Relaxed point defects in ReW2Si6 (C222)

Each is one defect in a periodic cell, named by the atoms that it adds and removes. Nearby atoms may have rearranged, and its site needn't be the most stable one. Unless it was free, the lattice is the bulk crystal's, which may come from another functional.

One interstitial H atom (HRe4Si24W8), relaxed in r2SCAN with the lattice free:
37
Lattice="-9.0101 0.007 -0.0096 -13.5082 -0.1214 6.7634 4.499 7.9088 -0.1527" pbc="T T T"
Re 0.035 7.9 -0.151
Si -2.221 1.272 0.016
Si -6.736 1.364 0.007
Si 0.119 2.669 0.007
Si 0.063 5.233 -0.018
Re -2.161 3.858 0.147
Si -5.743 3.209 1.861
W -5.651 5.9 1.988
Si -7.826 4.489 2.137
Si -7.92 7.211 2.061
Si -3.372 7.166 2.102
Si -10.172 0.58 2.223
W -3.463 1.897 2.202
Si -10.074 3.216 2.228
Si -3.492 4.52 2.202
W -10.158 5.846 2.153
Si -5.653 0.595 2.262
W -7.854 1.831 2.356
H -5.65 3.417 3.662
W -7.86 5.958 4.24
Si -10.181 7.208 4.345
Si -5.652 7.214 4.298
W -10.142 1.938 4.431
Si -12.432 3.236 4.402
Si -10.067 4.577 4.352
W -12.488 5.879 4.384
Si -16.929 0.565 4.522
Si -12.362 0.609 4.488
Si -7.877 3.283 4.489
W -14.646 1.89 4.574
Si -14.772 4.71 4.742
Re -11.166 3.928 6.424
Si -17.962 2.54 6.626
Si -17.897 5.117 6.58
Si -15.743 6.445 6.588
Si -11.223 6.514 6.573
Re -13.474 -0.114 6.748
